Relaxed structures from a DFT study of these cases:
- dichlorobis(cyclopentadienyl)hafnium adsorbed on a full inhibitor layer of aniline (bound by aniline → C6H6N* + ½ H2; 5.4 per nm²) on bare Cu(111)
- the reaction [C6H6N]* + HfCp2Cl2 → Cl* + [C6H6N]Hf(C5H5)2Cl (HfCp2Cl2 = dichlorobis(cyclopentadienyl)hafnium) at a full inhibitor layer of aniline (bound by aniline → C6H6N* + ½ H2; 5.4 per nm²) on bare Cu(111)
- dichlorobis(cyclopentadienyl)hafnium adsorbed on a full inhibitor layer of aniline (bound by aniline → C6H6N* + ½ H2; 5.4 per nm²), less one molecule per cell, on bare Cu(111)
- the reaction [C6H6N]* + HfCp2Cl2 → Cl* + [C6H6N]Hf(C5H5)2Cl (HfCp2Cl2 = dichlorobis(cyclopentadienyl)hafnium) at a full inhibitor layer of aniline (bound by aniline → C6H6N* + ½ H2; 5.4 per nm²), less one molecule per cell, on bare Cu(111)
- the reaction HfCp2Cl2 → Hf(C5H5)2Cl* + Cl* (HfCp2Cl2 = dichlorobis(cyclopentadienyl)hafnium) at a full inhibitor layer of aniline (bound by aniline → C6H6N* + ½ H2; 5.4 per nm²), less one molecule per cell, on bare Cu(111)

They can include metastable forms and reference structures, such as a clean host or a free molecule. Learned potentials proposed many of the starting structures, and made any amorphous part.

A slab (C58Cl2Cu108H58HfN8), relaxed in r2SCAN+rVV10 with the first 54 atoms held:
235
Lattice="13.0813 0 0 -6.5407 11.3288 0 0 0 32.5" pbc="T T F"
Cu 2.907 0 6
Cu 7.267 0 6
Cu 11.628 0 6
Cu 0.727 1.259 6
Cu 5.087 1.259 6
Cu 9.448 1.259 6
Cu -1.454 2.518 6
Cu 2.907 2.518 6
Cu 7.267 2.518 6
Cu 0.727 3.776 6
Cu 5.087 3.776 6
Cu 9.448 3.776 6
Cu -1.454 5.035 6
Cu 2.907 5.035 6
Cu 7.267 5.035 6
Cu -3.634 6.294 6
Cu 0.727 6.294 6
Cu 5.087 6.294 6
Cu -1.454 7.553 6
Cu 2.907 7.553 6
Cu 7.267 7.553 6
Cu -3.634 8.811 6
Cu 0.727 8.811 6
Cu 5.087 8.811 6
Cu -5.814 10.07 6
Cu -1.453 10.07 6
Cu 2.907 10.07 6
Cu 1.454 0 8.056
Cu 5.814 0 8.056
Cu 10.174 0 8.056
Cu -0.727 1.259 8.056
Cu 3.634 1.259 8.056
Cu 7.994 1.259 8.056
Cu 1.454 2.518 8.056
Cu 5.814 2.518 8.056
Cu 10.174 2.518 8.056
Cu -0.727 3.776 8.056
Cu 3.634 3.776 8.056
Cu 7.994 3.776 8.056
Cu -2.907 5.035 8.056
Cu 1.454 5.035 8.056
Cu 5.814 5.035 8.056
Cu -0.727 6.294 8.056
Cu 3.634 6.294 8.056
Cu 7.994 6.294 8.056
Cu -2.907 7.553 8.056
Cu 1.454 7.553 8.056
Cu 5.814 7.553 8.056
Cu -5.087 8.811 8.056
Cu -0.727 8.811 8.056
Cu 3.634 8.811 8.056
Cu -2.907 10.07 8.056
Cu 1.454 10.07 8.056
Cu 5.814 10.07 8.056
Cu 8.681 0.003 10.065
Cu 6.528 1.211 10.09
Cu 2.171 1.283 10.141
Cu 10.897 1.256 10.099
Cu 4.347 2.502 10.086
Cu 8.715 2.521 10.084
Cu 6.49 3.75 10.095
Cu 10.894 3.745 10.089
Cu 2.183 3.78 10.11
Cu 0.016 5.045 10.077
Cu 4.327 5.006 10.135
Cu 8.743 4.996 10.13
Cu -2.226 6.276 10.093
Cu 2.193 6.319 10.121
Cu 6.56 6.273 10.089
Cu 0.026 7.546 10.13
Cu 4.37 7.541 10.079
Cu -2.193 8.791 10.068
Cu 2.173 8.801 10.078
Cu -0.04 10.045 10.13
Cu 4.386 10.04 10.064
Cu -4.354 10.056 10.112
Cu -6.519 11.32 10.097
Cu -2.23 11.307 10.125
Cu -0.023 2.475 10.16
Cu 8.72 7.542 10.152
Cu 6.54 8.746 10.168
Cu -1.432 5.036 12.021
Cu -1.442 7.499 12.033
Cu 2.918 10.159 11.978
Cu 11.632 0.007 12.064
Cu 5.084 1.216 12.063
Cu 9.416 1.225 12.084
Cu 7.254 2.446 12.065
Cu 0.716 3.759 12.072
Cu 7.255 4.926 12.056
Cu 5.122 6.249 12.055
Cu 3.027 7.664 12.131
Cu -1.554 10.031 12.147
Cu 7.261 10.014 12.075
Cu 2.823 0.076 12.199
Cu -1.454 2.531 12.241
Cu 2.958 2.607 12.171
Cu 5.114 3.74 12.243
Cu 9.429 3.662 12.233
Cu 2.849 5.162 12.181
Cu 9.435 6.208 12.241
Cu 0.706 6.301 12.236
Cu -3.62 8.786 12.164
Cu 0.791 8.802 12.176
Cu 5.153 8.82 12.233
Cu 0.676 11.31 12.234
Cu 0.69 1.238 12.284
Cu 7.276 7.434 12.297
N 3.957 3.314 13.827
N 1.893 5.988 13.82
N 3.893 8.607 13.774
N -2.625 9.374 13.817
N 0.546 10.065 13.764
N 1.821 0.745 13.885
N 10.758 3.306 13.858
N 8.371 6.735 13.892
H -1.511 6.875 13.949
H 7.291 4.215 13.956
H -2.347 4.31 14.048
H 2.333 6.878 14.049
H 3.405 9.483 13.974
H -0.357 9.629 13.957
H 3.503 4.189 14.085
H 7.142 9.65 14.117
H 5.157 0.889 14.235
H 2.279 1.607 14.177
H -4.3 7.596 14.248
H -3.062 10.229 14.157
H 0.73 3.577 14.251
H 5.123 6.254 14.34
H 11.601 0.784 14.379
H 8.33 0.979 14.566
C 7.597 4.628 14.925
C -1.684 7.368 14.912
C 4.323 2.717 15.044
C 8.142 5.914 15.009
C 4.293 8.128 15.032
C -2.253 8.645 14.962
C 1.072 10.337 15.044
C 1.522 0.043 15.061
C 4.926 1.459 15.139
C 10.891 2.688 15.111
C 1.555 5.411 15.051
C -5.624 10.111 15.06
C 0.971 4.147 15.153
C 4.9 6.883 15.207
C 11.37 1.38 15.264
C 8.201 0.236 15.351
H 0.421 8.455 15.843
H 6.99 2.845 15.931
C 7.411 3.835 16.046
H -0.917 5.686 15.984
H 3.599 9.889 16.045
C -1.349 6.674 16.064
C 0.865 9.414 16.077
C 4.054 3.403 16.239
H 3.581 4.374 16.192
H 10.231 4.43 16.177
C 1.831 6.108 16.239
H 2.283 7.09 16.185
H 6.791 8.431 16.191
C 4.045 8.911 16.169
C -2.473 9.196 16.233
C 7.242 9.412 16.236
C 1.87 0.587 16.309
H 2.344 1.559 16.348
C 10.62 3.424 16.274
C 8.481 6.371 16.293
H -2.929 10.174 16.308
C 5.25 0.922 16.378
H 0.241 2.62 16.445
C 0.687 3.601 16.393
H -4.172 7.358 16.401
H -0.823 11.278 16.429
C 11.611 0.858 16.525
C 5.212 6.429 16.479
H 5.677 5.463 16.593
H 5.467 11.186 16.613
C 8.505 0.553 16.667
H 8.905 1.532 16.888
C 7.744 4.312 17.31
C -1.568 7.237 17.316
C 8.279 5.59 17.421
C 4.351 8.448 17.437
C -2.133 8.503 17.383
C 1.188 9.728 17.386
C 4.386 2.869 17.47
C 10.863 2.899 17.533
C 1.54 5.559 17.477
C -5.49 9.964 17.466
C -4.918 11.23 17.488
C 4.988 1.619 17.552
C 0.965 4.297 17.564
C 4.932 7.197 17.604
C 11.374 1.613 17.67
C 1.729 10.974 17.692
H 7.59 3.688 18.182
H -1.309 6.693 18.217
H 1.017 8.989 18.163
H -2.341 8.95 18.347
H 4.135 9.079 18.293
H 1.896 0.374 18.427
H 4.169 3.441 18.366
H 10.658 3.513 18.404
H 8.56 5.991 18.389
H 1.761 6.13 18.372
H 7.414 9.406 18.379
H 5.257 1.192 18.51
H 0.727 3.858 18.526
H 11.587 1.197 18.648
H 5.183 6.823 18.59
H 1.972 11.238 18.715
H -0.608 10.284 19.41
H -3.241 10.341 19.889
C -1.078 10.487 20.36
Cl 0.256 7.612 20.601
C -2.461 10.517 20.613
Cl -3.382 7.526 20.7
C -0.403 10.724 21.587
H 0.668 10.746 21.723
Hf -1.552 8.529 21.88
C -2.654 10.755 21.997
H -3.606 10.826 22.5
C -1.378 10.916 22.589
H -1.67 5.508 22.78
C -1.583 6.449 23.303
H 0.613 6.776 23.373
H -3.706 7.03 23.626
C -0.38 7.119 23.613
H -1.186 11.13 23.629
C -2.658 7.255 23.746
C -0.705 8.353 24.212
C -2.123 8.434 24.302
H -0.001 9.094 24.558
H -2.688 9.25 24.723

A slab (C58Cl2Cu108H58HfN8), relaxed in r2SCAN+rVV10 with the first 54 atoms held:
235
Lattice="13.0813 0 0 -6.5407 11.3288 0 0 0 32.5" pbc="T T F"
Cu 2.907 0 6
Cu 7.267 0 6
Cu 11.628 0 6
Cu 0.727 1.259 6
Cu 5.087 1.259 6
Cu 9.448 1.259 6
Cu -1.454 2.518 6
Cu 2.907 2.518 6
Cu 7.267 2.518 6
Cu 0.727 3.776 6
Cu 5.087 3.776 6
Cu 9.448 3.776 6
Cu -1.454 5.035 6
Cu 2.907 5.035 6
Cu 7.267 5.035 6
Cu -3.634 6.294 6
Cu 0.727 6.294 6
Cu 5.087 6.294 6
Cu -1.454 7.553 6
Cu 2.907 7.553 6
Cu 7.267 7.553 6
Cu -3.634 8.811 6
Cu 0.727 8.811 6
Cu 5.087 8.811 6
Cu -5.814 10.07 6
Cu -1.453 10.07 6
Cu 2.907 10.07 6
Cu 1.454 0 8.056
Cu 5.814 0 8.056
Cu 10.174 0 8.056
Cu -0.727 1.259 8.056
Cu 3.634 1.259 8.056
Cu 7.994 1.259 8.056
Cu 1.454 2.518 8.056
Cu 5.814 2.518 8.056
Cu 10.174 2.518 8.056
Cu -0.727 3.776 8.056
Cu 3.634 3.776 8.056
Cu 7.994 3.776 8.056
Cu -2.907 5.035 8.056
Cu 1.454 5.035 8.056
Cu 5.814 5.035 8.056
Cu -0.727 6.294 8.056
Cu 3.634 6.294 8.056
Cu 7.994 6.294 8.056
Cu -2.907 7.553 8.056
Cu 1.454 7.553 8.056
Cu 5.814 7.553 8.056
Cu -5.087 8.811 8.056
Cu -0.727 8.811 8.056
Cu 3.634 8.811 8.056
Cu -2.907 10.07 8.056
Cu 1.454 10.07 8.056
Cu 5.814 10.07 8.056
Cu 8.682 0.001 10.06
Cu 6.529 1.208 10.084
Cu 2.171 1.281 10.137
Cu 10.897 1.252 10.094
Cu 4.345 2.5 10.081
Cu 8.715 2.52 10.083
Cu 6.487 3.747 10.09
Cu 10.893 3.743 10.087
Cu 2.182 3.778 10.106
Cu 0.015 5.043 10.073
Cu 4.324 5.004 10.13
Cu 8.744 4.993 10.128
Cu -2.228 6.275 10.091
Cu 2.191 6.317 10.118
Cu 6.56 6.27 10.084
Cu 0.024 7.544 10.128
Cu 4.367 7.539 10.076
Cu 8.718 7.539 10.148
Cu -2.194 8.788 10.064
Cu 2.17 8.798 10.079
Cu -0.039 10.042 10.126
Cu 4.385 10.037 10.064
Cu -4.354 10.053 10.109
Cu -6.52 11.317 10.094
Cu -2.231 11.304 10.118
Cu -0.024 2.471 10.152
Cu 6.537 8.742 10.162
Cu 7.254 4.923 12.047
Cu -1.434 5.04 12.018
Cu 5.121 6.25 12.044
Cu -1.444 7.498 12.034
Cu 2.917 10.158 11.977
Cu 11.631 0.005 12.061
Cu 5.083 1.215 12.051
Cu 9.414 1.222 12.077
Cu 7.252 2.445 12.059
Cu 0.713 3.76 12.059
Cu 3.026 7.665 12.13
Cu -1.555 10.028 12.137
Cu 7.259 10.012 12.065
Cu 2.82 0.077 12.195
Cu -1.454 2.528 12.229
Cu 2.956 2.61 12.167
Cu 5.109 3.741 12.238
Cu 9.429 3.661 12.236
Cu 2.843 5.167 12.18
Cu 9.433 6.212 12.24
Cu 0.702 6.303 12.234
Cu -3.619 8.784 12.16
Cu 0.787 8.802 12.182
Cu 5.152 8.817 12.233
Cu 0.675 11.308 12.227
Cu 0.69 1.238 12.277
Cu 7.277 7.432 12.293
N 3.95 3.327 13.823
N 10.755 3.308 13.842
N 1.884 6.004 13.819
N 3.896 8.604 13.779
N -2.626 9.371 13.813
N 0.544 10.07 13.764
N 1.819 0.749 13.881
H 7.258 4.256 13.926
N 8.373 6.755 13.894
H -2.319 4.312 14.034
H -1.515 6.868 14.01
H 2.325 6.894 14.049
H 3.409 9.481 13.976
H -0.365 9.652 13.965
H 3.494 4.2 14.084
H 7.15 9.648 14.098
H -3.063 10.231 14.139
H 5.166 0.909 14.216
H 2.274 1.611 14.176
H 0.721 3.595 14.239
H -4.294 7.612 14.254
H 11.577 0.775 14.368
H 5.118 6.248 14.353
H 8.345 0.986 14.532
C 7.582 4.646 14.898
C 4.318 2.725 15.038
C 1.543 5.425 15.049
C 8.143 5.924 15.001
C -1.688 7.386 14.959
C 4.292 8.126 15.037
C -2.256 8.665 14.974
C -5.626 10.109 15.044
C 1.079 10.355 15.039
C 1.515 0.043 15.054
C 4.93 1.471 15.123
C 10.893 2.689 15.096
C 0.961 4.16 15.144
C 4.896 6.88 15.216
C 8.215 0.255 15.328
C 11.36 1.378 15.25
H 6.958 2.85 15.87
H 0.419 8.489 15.868
C 7.392 3.831 16.001
H 3.598 9.891 16.045
H -0.919 5.741 16.088
C -1.351 6.731 16.135
C 0.868 9.448 16.087
C 4.045 3.401 16.237
H 3.565 4.369 16.197
H 10.273 4.447 16.155
C 1.82 6.115 16.24
H 2.27 7.098 16.192
H 6.783 8.425 16.166
C 4.043 8.912 16.172
C -2.471 9.254 16.227
C 7.232 9.407 16.217
C 1.86 0.582 16.305
H 2.337 1.552 16.348
C 10.646 3.435 16.257
C 8.502 6.351 16.291
H -2.921 10.236 16.272
C 5.261 0.929 16.358
H 0.244 2.62 16.426
C 0.683 3.604 16.38
H -4.134 7.329 16.416
H -0.803 11.291 16.404
C 11.607 0.86 16.513
C 5.205 6.429 16.491
C 8.521 0.591 16.638
H 5.666 5.461 16.608
H 5.455 11.185 16.602
H 8.926 1.57 16.845
C 7.743 4.276 17.271
C 8.304 5.541 17.4
C -1.556 7.338 17.371
C 4.346 8.453 17.442
C -2.117 8.609 17.401
C 1.188 9.785 17.391
C -5.51 9.958 17.449
C 4.994 1.613 17.538
C 4.382 2.859 17.466
C 10.905 2.919 17.516
C 1.53 5.556 17.475
C -4.933 11.222 17.482
C 0.961 4.292 17.557
C 4.924 7.2 17.612
C 11.397 1.626 17.655
C 1.737 11.031 17.678
H 7.58 3.635 18.129
H 1.002 9.066 18.181
H -1.286 6.814 18.28
H -2.291 9.121 18.341
H 4.13 9.088 18.295
H 1.882 0.351 18.426
H 4.158 3.422 18.366
H 10.758 3.553 18.384
H 8.624 5.901 18.371
H 1.753 6.121 18.374
H 7.375 9.408 18.363
H 5.265 1.176 18.492
H 0.721 3.849 18.516
H 11.626 1.219 18.633
H 5.16 6.824 18.602
H 1.972 11.313 18.698
H -4.057 7.756 19.474
H 9.071 3.761 19.837
H 7.172 5.605 20.23
H -1.58 8.137 20.427
C -3.796 7.928 20.508
Cl -1.482 5.216 20.613
C 8.663 4.055 20.79
C 7.678 5.042 21
C -2.488 8.16 21.006
H 7.315 7.911 21.544
C 8.387 8.018 21.598
Hf -3.31 5.972 21.978
C 9.066 3.558 22.053
H 9.841 2.829 22.227
C 7.463 5.15 22.402
C -2.575 8.351 22.395
C -3.941 8.252 22.769
H 6.762 5.808 22.892
C 8.307 4.218 23.043
H -1.748 8.496 23.07
H -4.329 8.337 23.773
H 8.399 4.077 24.107
Cl -2.257 5.715 24.113

A slab (C58Cl2Cu108H58HfN8), relaxed in r2SCAN+rVV10 with the first 54 atoms held:
235
Lattice="13.0813 0 0 -6.5407 11.3288 0 0 0 32.5" pbc="T T F"
Cu 2.907 0 6
Cu 7.267 0 6
Cu 11.628 0 6
Cu 0.727 1.259 6
Cu 5.087 1.259 6
Cu 9.448 1.259 6
Cu -1.454 2.518 6
Cu 2.907 2.518 6
Cu 7.267 2.518 6
Cu 0.727 3.776 6
Cu 5.087 3.776 6
Cu 9.448 3.776 6
Cu -1.454 5.035 6
Cu 2.907 5.035 6
Cu 7.267 5.035 6
Cu -3.634 6.294 6
Cu 0.727 6.294 6
Cu 5.087 6.294 6
Cu -1.454 7.553 6
Cu 2.907 7.553 6
Cu 7.267 7.553 6
Cu -3.634 8.811 6
Cu 0.727 8.811 6
Cu 5.087 8.811 6
Cu -5.814 10.07 6
Cu -1.453 10.07 6
Cu 2.907 10.07 6
Cu 1.454 0 8.056
Cu 5.814 0 8.056
Cu 10.174 0 8.056
Cu -0.727 1.259 8.056
Cu 3.634 1.259 8.056
Cu 7.994 1.259 8.056
Cu 1.454 2.518 8.056
Cu 5.814 2.518 8.056
Cu 10.174 2.518 8.056
Cu -0.727 3.776 8.056
Cu 3.634 3.776 8.056
Cu 7.994 3.776 8.056
Cu -2.907 5.035 8.056
Cu 1.454 5.035 8.056
Cu 5.814 5.035 8.056
Cu -0.727 6.294 8.056
Cu 3.634 6.294 8.056
Cu 7.994 6.294 8.056
Cu -2.907 7.553 8.056
Cu 1.454 7.553 8.056
Cu 5.814 7.553 8.056
Cu -5.087 8.811 8.056
Cu -0.727 8.811 8.056
Cu 3.634 8.811 8.056
Cu -2.907 10.07 8.056
Cu 1.454 10.07 8.056
Cu 5.814 10.07 8.056
Cu 8.683 0.006 10.058
Cu 6.534 1.217 10.086
Cu 2.175 1.283 10.136
Cu 10.904 1.268 10.091
Cu -0.015 2.479 10.135
Cu 4.344 2.505 10.082
Cu 8.73 2.535 10.091
Cu 6.489 3.75 10.092
Cu -2.17 3.775 10.121
Cu 2.17 3.788 10.106
Cu -0.032 5.044 10.123
Cu 4.32 5.006 10.135
Cu 8.749 4.998 10.126
Cu -2.215 6.239 10.143
Cu 2.179 6.317 10.12
Cu 6.558 6.271 10.086
Cu 0.012 7.532 10.124
Cu 4.364 7.539 10.078
Cu 8.726 7.534 10.148
Cu -2.193 8.781 10.065
Cu 2.173 8.8 10.072
Cu -0.04 10.046 10.121
Cu 4.39 10.039 10.061
Cu -4.353 10.053 10.106
Cu -6.516 11.322 10.092
Cu -2.228 11.304 10.119
Cu 6.537 8.739 10.169
Cu 5.092 1.223 12.05
Cu 0.722 3.746 12.05
Cu -1.452 7.488 12.019
Cu 2.92 10.16 11.968
Cu 11.633 0.007 12.054
Cu 9.425 1.23 12.073
Cu 7.273 2.451 12.066
Cu 7.264 4.924 12.051
Cu 5.119 6.246 12.051
Cu 3.033 7.656 12.132
Cu 0.789 8.789 12.146
Cu -1.554 10.035 12.14
Cu 7.257 10.016 12.067
Cu 2.828 0.078 12.185
Cu -1.436 2.53 12.175
Cu 2.967 2.617 12.165
Cu 5.122 3.744 12.239
Cu 9.465 3.682 12.238
Cu 2.827 5.173 12.176
Cu 9.402 6.227 12.218
Cu 0.676 6.278 12.195
Cu -3.623 8.786 12.151
Cu 5.145 8.822 12.245
Cu 0.677 11.304 12.218
Cu 0.704 1.239 12.276
Cu 7.259 7.441 12.299
N 3.964 3.325 13.835
N 10.974 3.475 13.766
N 3.853 8.602 13.791
N -2.643 9.377 13.812
N 0.552 10.046 13.754
N 1.839 0.74 13.898
H -2.018 4.485 13.858
N 1.767 6.043 13.86
N 8.376 6.756 13.904
H -1.553 6.871 13.945
H -0.328 9.565 13.944
H 7.289 4.248 13.99
H 3.374 9.488 13.966
H 3.524 4.207 14.095
H 2.164 6.958 14.07
H 7.07 9.695 14.109
H -3.076 10.237 14.144
H 5.153 0.892 14.221
H 2.322 1.589 14.185
H 0.721 3.594 14.236
H -4.3 7.625 14.244
H 11.825 1.016 14.345
H 5.061 6.256 14.402
H 8.296 0.99 14.505
C -1.694 7.383 14.906
C 4.342 2.726 15.041
C 10.991 2.882 15.02
C 7.573 4.676 14.957
C 8.128 5.961 15.027
C -2.262 8.664 14.951
C 1.064 10.349 15.024
C 1.536 0.033 15.065
C 4.937 1.462 15.128
C 1.005 4.129 15.145
C 1.522 5.424 15.063
C 4.242 8.147 15.054
C -5.669 10.13 15.055
C 11.477 1.576 15.213
C 8.177 0.263 15.307
C 4.839 6.899 15.257
H 0.423 8.488 15.871
H 6.933 2.917 15.981
H -0.863 5.747 15.985
H 3.579 9.941 16.036
C 7.361 3.905 16.088
H 10.054 4.531 16.058
C -1.313 6.731 16.067
C 0.862 9.453 16.084
C 4.103 3.41 16.244
C 10.547 3.574 16.176
H 3.658 4.393 16.2
H 2.204 7.106 16.243
H 6.685 8.465 16.166
C 4.008 8.956 16.179
C -2.459 9.23 16.22
C 7.172 9.427 16.224
C 1.941 0.526 16.321
C 1.829 6.091 16.282
C 8.459 6.433 16.311
H -2.921 10.204 16.284
C 5.265 0.918 16.361
H 2.509 1.444 16.366
H 0.633 2.432 16.378
C 0.888 3.483 16.371
H -4.184 7.416 16.412
H -0.821 11.269 16.404
C 11.607 1.02 16.477
C 5.156 6.475 16.538
H 12.046 0.036 16.577
C 8.456 0.617 16.615
H 5.623 5.512 16.669
H 8.807 1.618 16.81
C -1.485 7.322 17.314
C 10.574 2.965 17.448
C 7.674 4.4 17.351
C 8.23 5.671 17.448
C -2.075 8.577 17.376
C 1.167 9.807 17.387
C 5.022 1.607 17.544
C 4.44 2.866 17.47
C 1.701 5.468 17.496
C 4.309 8.517 17.456
C -5.533 9.946 17.46
C -4.882 11.172 17.496
C 11.186 1.704 17.613
Cu -0.788 3.975 17.601
C 1.247 4.132 17.579
C 4.882 7.264 17.649
C 1.689 11.066 17.666
H 7.482 3.797 18.232
H -1.164 6.813 18.212
H 0.984 9.092 18.183
H 10.013 3.422 18.256
H -2.239 9.064 18.333
H 4.106 9.172 18.297
H 1.987 0.27 18.438
H 4.253 3.445 18.37
H 1.994 6.004 18.393
H 8.498 6.086 18.415
H 7.341 9.391 18.368
H 5.293 1.164 18.495
H 1.394 3.541 18.479
H 11.253 1.245 18.592
H 5.138 6.912 18.642
H 8.443 0.036 18.687
Cl -1.27 4.818 19.891
H 2.594 4.325 20.315
Cl 0.633 1.826 20.535
H 1.019 6.461 20.681
H 10.031 2.541 21.178
C 2.126 4.62 21.241
C 1.302 5.744 21.436
Hf -0.171 3.713 21.773
C 10.603 2.749 22.069
H 11.701 0.853 22.406
C 2.211 3.919 22.473
H 10.078 4.873 22.503
H 2.76 3.005 22.64
C 11.48 1.86 22.717
C 10.636 3.987 22.765
C 0.849 5.736 22.776
H 0.196 6.467 23.228
C 1.434 4.614 23.423
C -0.995 2.545 23.796
C -1.54 3.857 23.837
H -0.268 2.135 24.48
H 1.302 4.338 24.457
H -1.294 4.625 24.554

A slab (C58Cl2Cu108H58HfN8), relaxed in r2SCAN+rVV10 with the first 54 atoms held:
235
Lattice="13.0813 0 0 -6.5407 11.3288 0 0 0 32.5" pbc="T T F"
Cu 2.907 0 6
Cu 7.267 0 6
Cu 11.628 0 6
Cu 0.727 1.259 6
Cu 5.087 1.259 6
Cu 9.448 1.259 6
Cu -1.454 2.518 6
Cu 2.907 2.518 6
Cu 7.267 2.518 6
Cu 0.727 3.776 6
Cu 5.087 3.776 6
Cu 9.448 3.776 6
Cu -1.454 5.035 6
Cu 2.907 5.035 6
Cu 7.267 5.035 6
Cu -3.634 6.294 6
Cu 0.727 6.294 6
Cu 5.087 6.294 6
Cu -1.454 7.553 6
Cu 2.907 7.553 6
Cu 7.267 7.553 6
Cu -3.634 8.811 6
Cu 0.727 8.811 6
Cu 5.087 8.811 6
Cu -5.814 10.07 6
Cu -1.453 10.07 6
Cu 2.907 10.07 6
Cu 1.454 0 8.056
Cu 5.814 0 8.056
Cu 10.174 0 8.056
Cu -0.727 1.259 8.056
Cu 3.634 1.259 8.056
Cu 7.994 1.259 8.056
Cu 1.454 2.518 8.056
Cu 5.814 2.518 8.056
Cu 10.174 2.518 8.056
Cu -0.727 3.776 8.056
Cu 3.634 3.776 8.056
Cu 7.994 3.776 8.056
Cu -2.907 5.035 8.056
Cu 1.454 5.035 8.056
Cu 5.814 5.035 8.056
Cu -0.727 6.294 8.056
Cu 3.634 6.294 8.056
Cu 7.994 6.294 8.056
Cu -2.907 7.553 8.056
Cu 1.454 7.553 8.056
Cu 5.814 7.553 8.056
Cu -5.087 8.811 8.056
Cu -0.727 8.811 8.056
Cu 3.634 8.811 8.056
Cu -2.907 10.07 8.056
Cu 1.454 10.07 8.056
Cu 5.814 10.07 8.056
Cu 8.683 0.005 10.057
Cu 6.534 1.217 10.085
Cu 2.176 1.283 10.138
Cu 10.905 1.269 10.092
Cu -0.015 2.479 10.137
Cu 4.344 2.504 10.082
Cu 8.731 2.534 10.089
Cu 6.488 3.749 10.091
Cu -2.169 3.776 10.12
Cu 2.172 3.787 10.107
Cu -0.03 5.044 10.124
Cu 4.322 5.006 10.135
Cu 8.749 4.999 10.123
Cu -2.214 6.239 10.141
Cu 2.18 6.317 10.121
Cu 6.558 6.272 10.085
Cu 0.015 7.531 10.123
Cu 4.365 7.539 10.077
Cu 8.726 7.535 10.147
Cu -2.192 8.78 10.066
Cu 2.174 8.8 10.071
Cu -0.04 10.045 10.12
Cu 4.39 10.04 10.061
Cu -4.353 10.053 10.107
Cu -6.515 11.323 10.093
Cu -2.227 11.304 10.12
Cu 6.537 8.74 10.168
Cu 5.092 1.222 12.049
Cu 0.725 3.746 12.049
Cu 7.264 4.925 12.049
Cu 5.12 6.246 12.05
Cu -1.448 7.486 12.016
Cu 2.92 10.16 11.968
Cu 11.634 0.009 12.054
Cu 9.425 1.23 12.071
Cu 7.273 2.45 12.064
Cu 3.033 7.656 12.13
Cu 0.789 8.787 12.144
Cu -1.556 10.035 12.142
Cu 7.258 10.017 12.066
Cu 2.828 0.076 12.187
Cu -1.436 2.534 12.179
Cu 2.969 2.616 12.167
Cu 5.124 3.743 12.239
Cu 9.464 3.683 12.226
Cu 2.831 5.171 12.177
Cu 9.402 6.226 12.212
Cu 0.683 6.277 12.198
Cu -3.623 8.787 12.152
Cu 5.146 8.823 12.243
Cu 0.676 11.303 12.215
Cu 0.707 1.238 12.283
Cu 7.259 7.443 12.295
N 0.554 10.043 13.749
N 3.973 3.319 13.839
N 10.98 3.473 13.777
N 3.853 8.602 13.788
N -2.652 9.372 13.821
N 1.843 0.735 13.911
H -2.052 4.487 13.866
N 1.781 6.038 13.869
N 8.381 6.749 13.901
H -1.595 6.855 13.907
H -0.327 9.565 13.944
H 7.322 4.231 13.982
H 3.374 9.488 13.967
H 3.54 4.203 14.101
H 2.171 6.957 14.078
H 7.054 9.704 14.114
H 5.159 0.884 14.213
H 2.335 1.578 14.198
H 0.782 3.572 14.234
H -4.303 7.621 14.241
H -3.079 10.231 14.161
H 11.83 1.018 14.343
H 5.061 6.255 14.388
H 8.304 0.986 14.494
C -1.698 7.364 14.874
C -2.259 8.646 14.946
C 4.354 2.716 15.042
C 10.998 2.883 15.027
C 7.592 4.663 14.952
C 8.135 5.954 15.023
C 4.243 8.143 15.049
C 1.073 10.346 15.017
C 1.545 0.023 15.075
C 4.947 1.451 15.123
C 1.051 4.11 15.146
C 1.547 5.415 15.069
C -5.673 10.126 15.061
C 11.484 1.574 15.214
C 4.841 6.895 15.246
C 8.188 0.259 15.297
H -0.83 5.721 15.908
H 0.435 8.485 15.863
H 6.958 2.9 15.972
C -1.281 6.701 16.015
H 3.58 9.932 16.039
C 7.376 3.892 16.082
H 10.066 4.528 16.079
C 0.874 9.45 16.077
C 4.12 3.396 16.249
C 10.561 3.571 16.191
H 3.679 4.381 16.21
H 6.675 8.459 16.163
C 4.01 8.947 16.178
C -2.431 9.195 16.228
C 7.17 9.416 16.225
C 1.963 0.5 16.333
C 1.84 6.082 16.292
C 8.449 6.431 16.31
H 2.205 7.101 16.257
H -2.893 10.168 16.315
C 5.279 0.902 16.353
H 2.546 1.409 16.382
H 0.696 2.405 16.371
C 0.938 3.46 16.368
H -4.204 7.418 16.414
H -0.809 11.253 16.39
C 11.61 1.009 16.473
C 5.159 6.465 16.524
H 12.044 0.021 16.566
C 8.469 0.614 16.605
H 5.627 5.502 16.65
H 8.82 1.614 16.799
C 7.67 4.392 17.347
C -1.413 7.282 17.271
C 8.208 5.67 17.444
C -2.011 8.532 17.367
C 1.18 9.805 17.38
C 5.042 1.587 17.539
C 4.461 2.848 17.473
C 10.59 2.954 17.462
Cu -0.767 3.941 17.524
C 1.704 5.459 17.506
C 4.313 8.502 17.453
C -5.525 9.922 17.464
C -4.861 11.142 17.504
C 11.192 1.688 17.615
C 1.259 4.118 17.585
C 4.887 7.25 17.639
C 1.701 11.064 17.657
H -1.03 6.778 18.148
H 7.472 3.79 18.228
H 0.999 9.093 18.179
H 10.043 3.413 18.279
H -2.137 9.012 18.332
H 4.107 9.151 18.298
H 2.024 0.225 18.448
H 4.276 3.423 18.376
H 1.983 5.997 18.407
H 8.439 6.1 18.414
H 7.35 9.36 18.368
H 5.316 1.141 18.488
H 1.432 3.533 18.486
H 11.24 1.215 18.588
H 5.142 6.892 18.631
H 8.455 0.036 18.677
H -0.145 5.388 19.732
H -2.655 6.339 19.744
C -1.03 4.83 19.997
C -2.353 5.354 20.062
C -1.057 3.52 20.531
C 9.896 4.364 20.615
H -0.205 2.873 20.659
H 8.831 4.444 20.766
C 10.702 3.234 20.931
H 10.357 2.307 21.362
Cl -0.819 7.299 22.086
Hf -1.643 5.079 22.445
H 8.458 6.018 22.812
Cl 0.383 4.074 23.231
H 8.904 3.407 23.294
C 9.23 5.61 23.447
C 9.464 4.233 23.705
C -2.916 6.355 24.2
H -2.819 7.428 24.199
C 10.558 4.136 24.587
H 11.008 3.223 24.945
C -2.083 5.45 24.886
H -1.234 5.707 25.5
